Relaxed surfaces of C10Si10F (P-3m1)

Miller indices refer to the conventional cell with roughly a = 3.1 Å, c = 53.7 Å. A slab's termination, or an adsorbate's site, needn't be the most stable one. Unless it was free, the lattice is the bulk crystal's, which may come from another functional.

A (0001) slab (20 C, 2 F and 20 Si atoms), relaxed in r2SCAN+rVV10:
42
Lattice="3.0729 0 0 -1.5365 2.6612 0 0 0 65.1335" pbc="T T F"
F 0 1.774 6.865
Si 0 1.774 8.446
C 1.536 0.887 9.048
Si 1.536 0.887 10.939
C 0 1.774 11.574
Si 0 1.774 13.462
C 1.536 0.887 14.095
Si 1.536 0.887 15.983
C 0 1.774 16.617
Si 0 1.774 18.505
C 1.536 0.887 19.139
Si 1.536 0.887 21.027
C 0 1.774 21.66
Si 0 1.774 23.549
C 1.536 0.887 24.182
Si 1.536 0.887 26.071
C 0 1.774 26.704
Si 0 1.774 28.593
C 1.536 0.887 29.226
Si 1.536 0.887 31.108
C 0 0 31.754
C 0 0 33.379
Si 0 1.774 34.025
C 0 1.774 35.907
Si 1.536 0.887 36.54
C 1.536 0.887 38.429
Si 0 1.774 39.062
C 0 1.774 40.951
Si 1.536 0.887 41.585
C 1.536 0.887 43.473
Si 0 1.774 44.107
C 0 1.774 45.995
Si 1.536 0.887 46.628
C 1.536 0.887 48.517
Si 0 1.774 49.15
C 0 1.774 51.039
Si 1.536 0.887 51.672
C 1.536 0.887 53.56
Si 0 1.774 54.194
C 0 1.774 56.085
Si 1.536 0.887 56.688
F 1.536 0.887 58.269

A (0001) slab (40 C, 4 F and 40 Si atoms), relaxed in r2SCAN+rVV10 with the first 44 atoms held:
84
Lattice="3.0729 0 0 -1.5365 2.6612 0 0 0 118.818" pbc="T T F"
C 0 0 31.754
C 0 0 33.379
Si 0 1.774 34.025
C 0 1.774 35.908
Si 1.536 0.887 36.541
C 1.536 0.887 38.43
Si 0 1.774 39.063
C 0 1.774 40.952
Si 1.536 0.887 41.586
C 1.536 0.887 43.475
Si 0 1.774 44.109
C 0 1.774 45.997
Si 1.536 0.887 46.631
C 1.536 0.887 48.52
Si 0 1.774 49.154
C 0 1.774 51.043
Si 1.536 0.887 51.677
C 1.536 0.887 53.565
Si 0 1.774 54.2
C 0 1.774 56.091
Si 1.536 0.887 56.693
F 1.536 0.887 58.273
F 0 1.774 60.545
Si 0 1.774 62.125
C 1.536 0.887 62.727
Si 1.536 0.887 64.618
C 0 1.774 65.253
Si 0 1.774 67.142
C 1.536 0.887 67.775
Si 1.536 0.887 69.664
C 0 1.774 70.298
Si 0 1.774 72.187
C 1.536 0.887 72.821
Si 1.536 0.887 74.709
C 0 1.774 75.343
Si 0 1.774 77.232
C 1.536 0.887 77.866
Si 1.536 0.887 79.755
C 0 1.774 80.388
Si 0 1.774 82.277
C 1.536 0.887 82.91
Si 1.536 0.887 84.793
C 0 0 85.439
C 0 0 87.064
F 0 1.774 6.865
Si 0 1.774 8.446
C 1.536 0.887 9.048
Si 1.536 0.887 10.939
C 0 1.774 11.574
Si 0 1.774 13.462
C 1.536 0.887 14.095
Si 1.536 0.887 15.983
C 0 1.774 16.617
Si 0 1.774 18.505
C 1.536 0.887 19.139
Si 1.536 0.887 21.027
C 0 1.774 21.66
Si 0 1.774 23.549
C 1.536 0.887 24.182
Si 1.536 0.887 26.071
C 0 1.774 26.704
Si 0 1.774 28.593
C 1.536 0.887 29.226
Si 1.536 0.887 31.108
Si 0 1.774 87.71
C 0 1.774 89.592
Si 1.536 0.887 90.225
C 1.536 0.887 92.114
Si 0 1.774 92.747
C 0 1.774 94.636
Si 1.536 0.887 95.269
C 1.536 0.887 97.158
Si 0 1.774 97.791
C 0 1.774 99.68
Si 1.536 0.887 100.313
C 1.536 0.887 102.201
Si 0 1.774 102.835
C 0 1.774 104.723
Si 1.536 0.887 105.356
C 1.536 0.887 107.244
Si 0 1.774 107.879
C 0 1.774 109.77
Si 1.536 0.887 110.372
F 1.536 0.887 111.953
